Relaxed structures: Im-3m Li(110) on Ia-3d Y3Al5O12(110)

12 cells of Li(110) on 1 of Y3Al5O12(110), with [001] along [1-1-1]; the film is strained by −0.4% and −0.4% in the plane and +0.2% along its normal. The learned potential PET-MAD placed the film on the substrate, for up to three pairs of terminations. DFT then relaxed up to 6 Å on each side of the interface, with the rest of the substrate held and the rest of the film rigid, and the same atoms of each slab alone.

The interface (50 Al, 60 Li, 120 O and 30 Y atoms), relaxed in r2SCAN+rVV10:
260
Lattice="10.3752 0 0 -3.4584 9.7819 0 0 0 46.08" pbc="T T F"
O 2.892 2.296 7.086
O 6.026 1.923 7.184
Y 6.268 4.743 7.439
O -0.396 4.885 7.795
Al 4.393 2.214 7.852
O 2.365 5.058 7.863
Y 1.126 3.179 7.954
O 9.148 1.067 8.081
Al 7.525 1.707 8.174
O 2.607 8.514 8.193
Y 0.945 6.583 8.279
O 4.731 6.338 8.422
O 7.456 6.003 8.533
Al 4.174 7.964 8.487
O 7.617 3.453 8.623
O 4.798 3.785 8.614
O 1.243 1.221 9.167
Al -1.569 4.86 9.217
O 0.262 8.615 9.157
Al 3.474 4.933 9.293
Al 10.16 0.236 9.372
Al 1.756 9.605 9.412
O 5.304 8.722 9.543
O 6.725 1.007 9.635
O 4.188 1.4 9.641
O 2.338 3.563 9.979
O -0.522 6.25 10.042
O 2.372 6.262 10.148
Al 2.487 1.818 10.203
O -0.543 3.616 10.171
O -2.572 8.49 10.235
Y 6.206 6.728 10.278
Al -0.863 7.964 10.308
Y 6.189 3.144 10.438
O 4.669 4.9 10.852
O 7.504 4.935 10.88
O 9.819 0.797 11.087
O 2.14 9.021 11.102
Al 9.49 2.49 11.447
Y 0.882 4.869 11.389
Y 7.756 0.021 11.521
Al 2.604 7.348 11.496
O 2.281 1.379 11.93
O 7.802 2.295 11.918
O 4.287 7.559 11.901
O -0.493 8.421 12.021
Y 4.281 0.581 12.53
O 5.27 2.787 12.498
Al 4.314 4.298 12.466
Al 7.79 5.514 12.502
O 6.797 6.979 12.528
Y -2.606 9.163 12.451
O 0.138 3.12 12.727
O 1.591 6.662 12.727
O 2.621 3.998 12.87
O -0.892 5.784 12.87
O 6.45 0.593 13.391
O 5.654 9.189 13.391
Al 1.729 2.446 13.559
Al 6.917 2.446 13.559
Al 0 7.336 13.559
Al 5.188 7.336 13.559
O 7.383 4.298 13.727
O 4.721 5.483 13.727
O 0.837 0.893 14.248
O 0.892 8.889 14.248
O 3.321 1.771 14.391
O -1.592 8.011 14.391
Al 9.511 0.611 14.618
O 8.508 2.062 14.559
Y -0.865 4.28 14.618
Y 2.594 5.502 14.618
O 3.596 7.72 14.559
Al 2.594 9.171 14.618
O 1.263 3.517 15.08
O 0.467 6.264 15.08
O 6.025 2.625 15.248
O 6.08 7.157 15.248
Y 2.594 0 15.677
Al 4.323 2.446 15.677
Y 6.052 4.891 15.677
Al -2.594 7.336 15.677
O 3.925 4.11 16.106
O 8.18 5.672 16.106
O 9.209 0.083 16.274
O 2.895 9.699 16.274
Y 7.781 1.834 16.736
Al 0.865 3.057 16.736
Al 0.865 6.725 16.736
Y 4.323 7.948 16.736
O -0.837 3.518 16.795
O 2.567 6.264 16.795
O 4.021 1.276 16.963
O -2.292 8.506 16.963
O 1.166 1.358 17.106
O 0.563 8.424 17.106
O 7.054 3.833 17.627
O 5.05 5.949 17.627
Al 0 0 17.795
Al 5.188 0 17.795
Al -1.729 4.891 17.795
Al 3.458 4.891 17.795
O 1.867 3.833 17.963
O -0.138 5.949 17.963
O 6.354 1.358 18.484
O 5.751 8.424 18.484
O 9.209 1.276 18.627
O 2.895 8.506 18.627
O 4.35 3.518 18.795
O 7.754 6.264 18.795
Y 2.594 1.834 18.854
Al 6.052 3.057 18.854
Al 6.052 6.725 18.854
Y -0.865 7.948 18.854
O 4.021 0.083 19.316
O -2.292 9.699 19.316
O -1.263 4.11 19.483
O 2.992 5.672 19.483
Y 7.781 0 19.913
Al -0.865 2.446 19.913
Y 0.865 4.891 19.913
Al 2.594 7.336 19.913
O 0.837 2.625 20.342
O 0.892 7.157 20.342
O 6.45 3.517 20.51
O 5.654 6.264 20.51
Al 4.323 0.611 20.971
O 3.321 2.062 21.03
Y 4.323 4.28 20.971
Y 7.781 5.502 20.971
O -1.592 7.72 21.03
Al -2.594 9.171 20.971
O 8.508 1.771 21.198
O 3.596 8.011 21.198
O 6.025 0.893 21.341
O 6.08 8.889 21.341
O 2.196 4.298 21.862
O -0.467 5.483 21.862
Al 1.729 2.446 22.03
Al 6.917 2.446 22.03
Al 0 7.336 22.03
Al 5.188 7.336 22.03
O 1.263 0.593 22.198
O 0.467 9.189 22.198
O 7.822 3.999 22.736
O 4.29 5.783 22.727
O 5.325 3.145 22.84
O 6.781 6.656 22.853
Y 9.511 0.623 23.085
O 0.143 2.83 23.052
Al -0.845 4.29 23.117
Al 2.583 5.5 23.104
O 1.595 6.959 23.073
Y 2.597 9.138 23.067
O 7.378 1.375 23.54
O 4.703 8.387 23.563
O 2.616 2.274 23.704
O -0.89 7.519 23.71
Al 4.303 2.487 24.111
Y 6.065 4.889 24.141
Al -2.577 7.325 24.132
Y -0.886 9.774 24.104
O 4.717 0.81 24.453
O -3.004 8.986 24.544
O -0.537 4.821 24.777
O 2.316 4.939 24.756
O 9.482 1.362 25.242
Al 7.792 1.851 25.183
Al 4.317 7.906 25.22
Y 0.913 3.045 25.266
Y 0.876 6.689 25.347
O 2.624 8.429 25.332
O 4.656 3.61 25.428
O 7.51 6.139 25.408
O 7.469 3.522 25.613
O 4.671 6.23 25.625
Al 5.119 0.106 26.05
O 1.63 1.02 26.051
O 0.172 8.769 26.084
Al -3.422 9.777 26.229
Al -1.675 4.866 26.316
Al 3.454 4.876 26.289
O 6.746 1.008 26.354
O 5.342 8.693 26.41
O 2.468 3.4 27.012
O -0.644 6.383 27.038
O -0.47 3.63 27.09
O 2.224 6.036 27.152
O 4.41 1.301 27.253
Y 6.004 3.084 27.315
Y 6.286 6.685 27.268
O -2.603 8.415 27.255
Al 2.635 1.636 27.424
Al -0.863 8.159 27.453
Li 1.054 4.59 27.807
O 9.876 0.825 27.853
O 4.651 4.846 27.9
O 7.555 4.983 27.851
Y 7.865 0.079 28.067
Li 3.519 6.282 28.442
Al -0.743 2.503 28.464
Li 1.391 7.117 28.469
O 7.771 2.27 28.642
Li -1.287 5.881 28.746
Li 3.27 3.779 28.776
Li -2.812 9.482 28.886
Li 4.274 0.44 29.006
Li 7.775 4.034 29.46
Li 5.244 5.002 29.746
Li 1.636 1.956 30.033
Li 6.879 1.865 30.233
Li 4.385 7.91 30.506
Li -0.465 8.43 30.556
Li -0.105 3.668 31.271
Li 1.576 6.336 31.564
Li 4.502 1.84 31.657
Li 6.887 8.257 31.707
Li 2.541 9.296 31.728
Li 8.967 1.013 31.794
Li 3.018 3.971 31.903
Li -1.857 5.957 31.911
Li 6.736 3.679 32.232
Li 1.7 0.768 32.324
Li 5.033 5.958 32.256
Li -0.139 1.091 34.354
Li 3.319 1.091 34.354
Li 6.778 1.091 34.354
Li 1.59 3.537 34.354
Li 5.049 3.537 34.354
Li 8.507 3.537 34.354
Li -0.139 5.982 34.354
Li 3.319 5.982 34.354
Li 6.778 5.982 34.354
Li -1.868 8.428 34.354
Li 1.59 8.428 34.354
Li 5.049 8.428 34.354
Li 1.59 1.077 36.774
Li 5.049 1.077 36.774
Li 8.507 1.077 36.774
Li -0.139 3.523 36.774
Li 3.319 3.523 36.774
Li 6.778 3.523 36.774
Li -1.868 5.968 36.774
Li 1.59 5.968 36.774
Li 5.049 5.968 36.774
Li -0.139 8.414 36.774
Li 3.319 8.414 36.774
Li 6.778 8.414 36.774
Li -0.142 1.092 39.14
Li 3.317 1.092 39.14
Li 6.775 1.092 39.14
Li 1.588 3.538 39.14
Li 5.046 3.538 39.14
Li 8.505 3.538 39.14
Li -0.142 5.983 39.14
Li 3.317 5.983 39.14
Li 6.775 5.983 39.14
Li -1.871 8.428 39.14
Li 1.588 8.428 39.14
Li 5.046 8.428 39.14

The slab of Ia-3d Y3Al5O12(110) alone (50 Al, 120 O and 30 Y atoms), relaxed in r2SCAN+rVV10:
200
Lattice="10.3752 0 0 -3.4584 9.7819 0 0 0 35.84" pbc="T T F"
O 2.892 2.296 7.099
O 6.026 1.923 7.197
Y 6.268 4.743 7.453
O -0.396 4.885 7.808
Al 4.393 2.214 7.865
O 2.365 5.058 7.876
Y 1.126 3.179 7.967
O 9.148 1.067 8.094
Al 7.525 1.707 8.187
O 2.607 8.514 8.206
Y 0.945 6.583 8.292
O 4.731 6.338 8.435
O 7.456 6.003 8.546
Al 4.174 7.964 8.501
O 7.617 3.453 8.636
O 4.798 3.785 8.627
O 1.243 1.221 9.18
Al -1.569 4.86 9.23
O 0.262 8.615 9.17
Al 3.474 4.933 9.306
Al 10.16 0.236 9.385
Al 1.756 9.605 9.425
O 6.725 1.007 9.648
O 5.304 8.722 9.556
O 4.188 1.4 9.654
O 2.338 3.563 9.993
O -0.522 6.25 10.056
Al 2.487 1.818 10.217
O -0.543 3.616 10.184
O 2.372 6.262 10.161
O -2.572 8.49 10.248
Y 6.206 6.728 10.291
Al -0.863 7.964 10.321
Y 6.189 3.144 10.452
O 4.669 4.9 10.865
O 7.504 4.935 10.893
O 9.819 0.797 11.1
O 2.14 9.021 11.115
Y 0.882 4.869 11.403
Y 7.756 0.021 11.535
Al 9.49 2.49 11.46
Al 2.604 7.348 11.51
O 2.281 1.379 11.943
O 7.802 2.295 11.932
O 4.287 7.559 11.914
O -0.493 8.421 12.034
Y 4.281 0.581 12.543
O 5.27 2.787 12.512
Al 4.314 4.298 12.479
Al 7.79 5.514 12.515
O 6.797 6.979 12.542
Y -2.606 9.163 12.464
O 0.138 3.12 12.74
O 1.591 6.662 12.74
O 2.621 3.998 12.883
O -0.892 5.784 12.883
O 6.45 0.593 13.404
O 5.654 9.189 13.404
Al 1.729 2.446 13.572
Al 6.917 2.446 13.572
Al 0 7.336 13.572
Al 5.188 7.336 13.572
O 7.383 4.298 13.74
O 4.721 5.483 13.74
O 0.837 0.893 14.261
O 0.892 8.889 14.261
O 3.321 1.771 14.404
O -1.592 8.011 14.404
Al 9.511 0.611 14.631
O 8.508 2.062 14.572
Y -0.865 4.28 14.631
Y 2.594 5.502 14.631
O 3.596 7.72 14.572
Al 2.594 9.171 14.631
O 1.263 3.517 15.093
O 0.467 6.264 15.093
O 6.025 2.625 15.261
O 6.08 7.157 15.261
Y 2.594 0 15.69
Al 4.323 2.446 15.69
Y 6.052 4.891 15.69
Al -2.594 7.336 15.69
O 3.925 4.11 16.119
O 8.18 5.672 16.119
O 9.209 0.083 16.287
O 2.895 9.699 16.287
Y 7.781 1.834 16.749
Al 0.865 3.057 16.749
Al 0.865 6.725 16.749
Y 4.323 7.948 16.749
O -0.837 3.518 16.808
O 2.567 6.264 16.808
O 4.021 1.276 16.976
O -2.292 8.506 16.976
O 1.166 1.358 17.119
O 0.563 8.424 17.119
O 7.054 3.833 17.64
O 5.05 5.949 17.64
Al 0 0 17.808
Al 5.188 0 17.808
Al -1.729 4.891 17.808
Al 3.458 4.891 17.808
O 1.867 3.833 17.976
O -0.138 5.949 17.976
O 6.354 1.358 18.497
O 5.751 8.424 18.497
O 9.209 1.276 18.64
O 2.895 8.506 18.64
O 4.35 3.518 18.808
O 7.754 6.264 18.808
Y 2.594 1.834 18.867
Al 6.052 3.057 18.867
Al 6.052 6.725 18.867
Y -0.865 7.948 18.867
O 4.021 0.083 19.329
O -2.292 9.699 19.329
O -1.263 4.11 19.497
O 2.992 5.672 19.497
Y 7.781 0 19.926
Al -0.865 2.446 19.926
Y 0.865 4.891 19.926
Al 2.594 7.336 19.926
O 0.837 2.625 20.355
O 0.892 7.157 20.355
O 6.45 3.517 20.523
O 5.654 6.264 20.523
Al 4.323 0.611 20.985
O 3.321 2.062 21.044
Y 4.323 4.28 20.985
Y 7.781 5.502 20.985
O -1.592 7.72 21.044
Al -2.594 9.171 20.985
O 8.508 1.771 21.212
O 3.596 8.011 21.212
O 6.025 0.893 21.355
O 6.08 8.889 21.355
O 2.196 4.298 21.876
O -0.467 5.483 21.876
Al 1.729 2.446 22.044
Al 6.917 2.446 22.044
Al 0 7.336 22.044
Al 5.188 7.336 22.044
O 1.263 0.593 22.212
O 0.467 9.189 22.212
O 7.848 3.986 22.727
O 4.3 5.772 22.696
O 5.329 3.152 22.831
O 6.805 6.672 22.85
Y 9.497 0.584 23.146
O 0.132 2.799 23.086
Al -0.825 4.281 23.122
Al 2.605 5.505 23.098
O 1.611 6.963 23.087
Y 2.643 9.135 23.066
O 7.376 1.368 23.547
O 2.588 2.3 23.726
O -0.892 7.573 23.707
O 4.666 8.337 23.669
Y 2.584 0.019 24.036
Al 4.28 2.561 24.093
Y 6.156 4.862 24.134
Al -2.58 7.358 24.123
O 4.633 0.899 24.491
O 2.367 4.936 24.747
O -2.955 9.009 24.681
O -0.481 4.833 24.765
Al 7.762 1.846 25.18
O 2.548 8.653 25.243
O 9.435 1.307 25.341
Y 0.937 3.168 25.297
O 4.981 6.177 25.427
O 7.643 6.194 25.418
Y 1.07 6.731 25.377
Al 4.103 7.728 25.427
O 4.709 3.57 25.453
O 7.524 3.517 25.584
Al 5.077 0.201 26.044
O 0.129 8.859 26.144
O 1.62 1.094 26.249
Al -1.586 4.938 26.333
Al 3.639 4.987 26.343
Al 0.006 0.015 26.372
O 6.722 1.057 26.409
O 2.9 6.658 26.615
O 5.203 8.619 26.606
O -0.52 6.379 26.929
O 2.529 3.563 26.956
Al -1.088 7.967 26.974
Al 2.902 1.917 27.079
O -0.443 3.649 27.088
Y 6.283 6.549 27.214
O 4.437 1.257 27.446
Y 6.097 3.279 27.412
O -2.647 8.443 27.406
O 7.579 4.921 27.72
O 4.837 4.961 27.757
Y 7.691 0.084 28.047
O 9.713 0.85 27.953
Al 9.203 2.511 28.069
O 7.648 2.169 28.746

The strained slab of Im-3m Li(110) alone (60 Li atoms), relaxed in r2SCAN+rVV10:
60
Lattice="10.3752 0 0 -3.4584 9.7819 0 0 0 23.04" pbc="T T F"
Li -0.234 1.17 6.737
Li 3.225 1.17 6.737
Li 6.683 1.17 6.737
Li 1.496 3.615 6.737
Li 4.954 3.615 6.737
Li 8.413 3.615 6.737
Li -0.234 6.061 6.737
Li 3.225 6.061 6.737
Li 6.683 6.061 6.737
Li -1.963 8.506 6.737
Li 1.496 8.506 6.737
Li 4.954 8.506 6.737
Li 1.498 1.158 9.101
Li 4.957 1.158 9.101
Li 8.415 1.158 9.101
Li -0.231 3.603 9.101
Li 3.228 3.603 9.101
Li 6.686 3.603 9.101
Li -1.96 6.049 9.101
Li 1.498 6.049 9.101
Li 4.957 6.049 9.101
Li -0.231 8.494 9.101
Li 3.228 8.494 9.101
Li 6.686 8.494 9.101
Li -0.231 1.167 11.517
Li 3.228 1.167 11.517
Li 6.686 1.167 11.517
Li 1.499 3.613 11.517
Li 4.957 3.613 11.517
Li 8.415 3.613 11.517
Li -0.231 6.058 11.517
Li 3.228 6.058 11.517
Li 6.686 6.058 11.517
Li -1.96 8.504 11.517
Li 1.499 8.504 11.517
Li 4.957 8.504 11.517
Li 1.499 1.153 13.937
Li 4.957 1.153 13.937
Li 8.415 1.153 13.937
Li -0.231 3.599 13.937
Li 3.228 3.599 13.937
Li 6.686 3.599 13.937
Li -1.96 6.044 13.937
Li 1.499 6.044 13.937
Li 4.957 6.044 13.937
Li -0.231 8.49 13.937
Li 3.228 8.49 13.937
Li 6.686 8.49 13.937
Li -0.233 1.168 16.303
Li 3.225 1.168 16.303
Li 6.684 1.168 16.303
Li 1.496 3.614 16.303
Li 4.955 3.614 16.303
Li 8.413 3.614 16.303
Li -0.233 6.059 16.303
Li 3.225 6.059 16.303
Li 6.684 6.059 16.303
Li -1.962 8.505 16.303
Li 1.496 8.505 16.303
Li 4.955 8.505 16.303
